Relaxed structures: Pmc21 AlGaN2(110) [wurtzite (10-10)] on Pmn21 Cu2HgSiS4(110)

2 cells of AlGaN2(110) on 1 of Cu2HgSiS4(110), with [1-10] along [001]; the film is strained by −0.5% and −2.4% in the plane and +1.0% along its normal. The learned potential PET-MAD placed the film on the substrate, for up to three pairs of terminations. DFT then relaxed up to 6 Å on each side of the interface, with the rest of the substrate held and the rest of the film rigid, and the same atoms of each slab alone.

The interface (28 Al, 20 Cu, 28 Ga, 10 Hg, 56 N, 40 S and 10 Si atoms), relaxed in r2SCAN+rVV10:
192
Lattice="6.249 0 0 0 9.9333 0 0 0 56" pbc="T T F"
S 2.653 6.354 6.646
S 5.318 8.932 7.142
Hg 0.293 6.778 7.162
Cu 3.236 8.271 7.639
S 2.356 3.084 7.759
Si 3.094 4.982 8.241
S 5.25 4.908 8.338
Cu 0.268 3.074 8.438
S 2.049 9.687 8.846
Si 6.173 9.505 9.012
S 5.309 1.482 9.384
Cu 3.021 1.746 9.454
S 2.293 5.674 10.136
Cu 0.012 5.895 10.154
Hg 3.151 8.056 10.593
S 5.701 8.095 10.574
Hg 0.061 2.349 11.606
S 2.575 2.302 11.614
Cu 3.132 4.486 11.91
S 5.402 4.717 11.978
Cu 0.008 8.818 12.659
S 2.277 8.924 12.875
Si 3.1 0.942 13.184
S 5.23 0.814 13.334
S 2.106 5.47 13.701
Si 6.225 5.343 13.852
S 5.402 7.294 14.161
Cu 3.132 7.399 14.377
S 2.277 1.568 15.057
Cu 0.008 1.798 15.126
S 5.702 3.997 15.44
Hg 3.166 3.953 15.493
Hg 0.042 8.116 16.441
S 2.578 8.071 16.494
Cu 3.132 0.337 16.808
S 5.402 0.568 16.877
Cu 0.008 4.669 17.557
S 2.277 4.775 17.774
Si 3.1 6.726 18.083
S 5.23 6.598 18.233
S 2.106 1.321 18.6
Si 6.225 1.194 18.75
S 5.402 3.145 19.06
Cu 3.132 3.25 19.276
S 2.277 7.352 19.956
Cu 0.008 7.583 20.025
S 5.702 9.782 20.339
Hg 3.166 9.737 20.392
Hg 0.042 3.967 21.34
S 2.578 3.922 21.393
Cu 3.132 6.121 21.707
S 5.402 6.352 21.776
Cu 0.008 0.52 22.456
S 2.277 0.626 22.672
Si 3.1 2.577 22.982
S 5.23 2.449 23.132
S 2.106 7.106 23.499
Si 6.225 6.978 23.649
S 5.402 8.929 23.958
Cu 3.132 9.034 24.175
S 2.277 3.203 24.855
Cu 0.008 3.434 24.924
Hg 3.267 5.527 25.113
S 5.749 5.662 25.255
Hg 0.027 9.617 26.302
S 2.574 9.652 26.359
Cu 3.133 1.972 26.631
S 5.42 2.141 26.603
S 2.303 6.287 27.349
Cu 0.032 6.528 27.313
Si 3.062 8.199 27.887
S 5.165 8.34 28.305
Si 6.112 3.042 28.419
S 2.082 2.817 28.488
Cu 3.317 4.648 28.483
S 5.484 4.98 28.761
S 1.924 8.475 29.652
S 5.375 1.904 30.026
Hg 2.39 1.139 30.235
Cu 5.615 9.509 30.191
N 2.495 4.994 32.023
Ga 2.521 8.108 31.992
N 2.511 0.097 32.124
Al 5.634 3.174 32.054
N 5.686 4.964 32.074
N 5.695 9.797 32.122
Ga 2.516 3.199 32.242
Al 5.65 7.997 32.223
N 0.897 2.447 32.909
Al 0.959 5.53 32.864
Ga 4.095 5.516 32.861
N 0.988 7.413 32.898
N 4.056 7.472 32.937
Al 0.929 0.59 32.963
Ga 4.14 0.593 32.971
N 4.133 2.512 32.983
N 0.935 5.029 34.743
N 0.93 0.041 34.759
Ga 0.941 3.108 34.773
Al 4.095 3.104 34.794
N 4.115 4.96 34.788
Ga 0.972 8.039 34.768
Al 4.068 8.031 34.776
N 4.119 9.899 34.799
N 5.616 7.435 35.644
Ga 2.53 0.597 35.694
Al 5.643 0.587 35.687
N 2.547 2.532 35.702
N 5.616 2.457 35.666
Ga 2.529 5.549 35.682
Al 5.643 5.559 35.664
N 2.549 7.494 35.715
N 5.612 0.054 37.479
Al 2.519 3.075 37.514
Ga 5.64 3.08 37.497
N 2.555 4.946 37.528
N 5.612 5.02 37.479
Al 2.519 8.042 37.514
Ga 5.64 8.047 37.497
N 2.555 9.913 37.528
Ga 0.959 0.588 38.436
Al 4.081 0.6 38.422
N 4.056 2.474 38.407
Ga 0.959 5.555 38.436
Al 4.081 5.567 38.422
N 4.056 7.441 38.407
N 0.982 2.526 38.456
N 0.982 7.493 38.456
N 4.047 0.054 40.225
Ga 4.075 3.08 40.243
N 4.047 5.02 40.225
Ga 4.075 8.047 40.243
Al 0.954 3.075 40.261
N 0.99 4.946 40.274
Al 0.954 8.042 40.261
N 0.99 9.913 40.274
Al 2.516 0.6 41.168
Ga 5.643 0.588 41.181
N 2.491 2.474 41.152
N 5.666 2.526 41.202
Al 2.516 5.567 41.168
Ga 5.643 5.555 41.181
N 2.491 7.441 41.152
N 5.666 7.493 41.202
N 2.482 0.054 42.971
Ga 2.51 3.08 42.989
Al 5.639 3.075 43.006
N 5.674 4.946 43.02
N 2.482 5.02 42.971
Ga 2.51 8.047 42.989
Al 5.639 8.042 43.006
N 5.674 9.913 43.02
Al 0.951 0.6 43.914
Ga 4.078 0.588 43.927
N 0.926 2.474 43.898
N 4.101 2.526 43.948
Al 0.951 5.567 43.914
Ga 4.078 5.555 43.927
N 0.926 7.441 43.898
N 4.101 7.493 43.948
N 0.922 0.044 45.719
Ga 0.944 3.066 45.749
N 0.922 5.011 45.719
Ga 0.944 8.032 45.749
Al 4.08 3.068 45.757
N 4.105 4.943 45.761
Al 4.08 8.034 45.757
N 4.105 9.91 45.761
Ga 2.519 0.613 46.622
Al 5.634 0.609 46.616
N 5.604 2.47 46.646
Ga 2.519 5.58 46.622
Al 5.634 5.575 46.616
N 5.604 7.436 46.646
N 2.543 2.539 46.691
N 2.543 7.506 46.691
N 5.609 0.024 48.454
N 2.542 4.937 48.516
N 5.609 4.99 48.454
N 2.542 9.903 48.516
Al 2.527 3.069 48.565
Ga 5.621 3.058 48.568
Al 2.527 8.036 48.565
Ga 5.621 8.025 48.568
Ga 0.954 0.75 49.148
Al 4.073 0.733 49.146
Ga 0.954 5.716 49.148
Al 4.073 5.699 49.146
N 0.981 2.538 49.387
N 4.039 2.474 49.388
N 4.039 7.441 49.388
N 0.981 7.505 49.387

The strained slab of Pmc21 AlGaN2(110) [wurtzite (10-10)] alone (28 Al, 28 Ga and 56 N atoms), relaxed in r2SCAN+rVV10:
112
Lattice="6.249 0 0 0 9.9333 0 0 0 30.72" pbc="T T F"
N 2.505 0.048 6.686
N 5.696 4.944 6.679
N 2.505 5.014 6.686
N 5.696 9.911 6.679
Ga 2.529 3.223 6.907
Al 5.66 3.204 6.924
Ga 2.529 8.19 6.907
Al 5.66 8.171 6.924
Al 0.959 0.577 7.502
Ga 4.115 0.569 7.5
Al 0.959 5.544 7.501
Ga 4.115 5.536 7.5
N 0.944 2.444 7.558
N 4.122 2.502 7.622
N 0.944 7.41 7.558
N 4.122 7.469 7.622
N 0.939 0.055 9.382
Ga 0.967 3.097 9.445
N 4.129 4.947 9.426
N 0.939 5.021 9.382
Ga 0.967 8.063 9.445
N 4.129 9.913 9.426
Al 4.095 3.087 9.454
Al 4.095 8.053 9.454
Ga 2.541 0.582 10.321
Al 5.652 0.586 10.312
N 5.628 2.46 10.31
Ga 2.541 5.548 10.321
Al 5.652 5.553 10.312
N 5.628 7.427 10.31
N 2.559 2.525 10.358
N 2.559 7.491 10.358
N 5.623 0.054 12.126
Ga 5.652 3.081 12.144
N 5.623 5.021 12.126
Ga 5.652 8.047 12.144
Al 2.531 3.076 12.161
N 2.566 4.947 12.174
Al 2.531 8.042 12.161
N 2.566 9.914 12.174
Ga 0.971 0.589 13.082
Al 4.092 0.601 13.068
N 0.994 2.527 13.103
N 4.067 2.475 13.053
Ga 0.971 5.556 13.082
Al 4.092 5.568 13.068
N 4.067 7.441 13.053
N 0.994 7.494 13.103
N 4.058 0.054 14.872
Al 0.966 3.076 14.907
Ga 4.087 3.081 14.89
N 1.002 4.947 14.92
N 4.058 5.021 14.872
Al 0.966 8.042 14.907
Ga 4.087 8.047 14.89
N 1.002 9.914 14.92
Al 2.527 0.601 15.814
Ga 5.655 0.589 15.828
N 2.502 2.475 15.799
N 5.678 2.527 15.849
Al 2.527 5.568 15.814
Ga 5.655 5.556 15.828
N 2.502 7.441 15.799
N 5.678 7.494 15.849
N 2.493 0.054 17.617
Ga 2.522 3.081 17.636
N 2.493 5.021 17.617
Ga 2.522 8.047 17.636
Al 5.65 3.076 17.653
N 5.686 4.947 17.666
Al 5.65 8.042 17.653
N 5.686 9.914 17.666
N 0.937 2.475 18.545
N 0.937 7.441 18.545
Al 0.963 0.601 18.56
Ga 4.09 0.589 18.574
N 4.113 2.527 18.595
Al 0.963 5.568 18.56
Ga 4.09 5.556 18.574
N 4.113 7.494 18.595
N 0.934 0.045 20.366
Ga 0.956 3.066 20.396
Al 4.091 3.068 20.404
N 4.117 4.944 20.408
N 0.934 5.012 20.366
Ga 0.956 8.033 20.396
Al 4.091 8.035 20.404
N 4.117 9.91 20.408
Ga 2.53 0.614 21.268
Al 5.646 0.609 21.262
N 2.555 2.54 21.338
N 5.616 2.47 21.293
Ga 2.53 5.58 21.268
Al 5.646 5.576 21.262
N 5.616 7.437 21.293
N 2.555 7.506 21.338
N 5.62 0.024 23.101
N 5.62 4.991 23.101
Al 2.539 3.07 23.211
Ga 5.632 3.059 23.214
N 2.554 4.938 23.163
Al 2.539 8.036 23.211
Ga 5.632 8.026 23.214
N 2.554 9.904 23.163
Al 4.085 0.733 23.792
Ga 0.966 0.75 23.795
Ga 0.966 5.717 23.795
Al 4.085 5.7 23.792
N 0.993 2.539 24.034
N 4.05 2.475 24.035
N 4.05 7.441 24.035
N 0.993 7.506 24.034
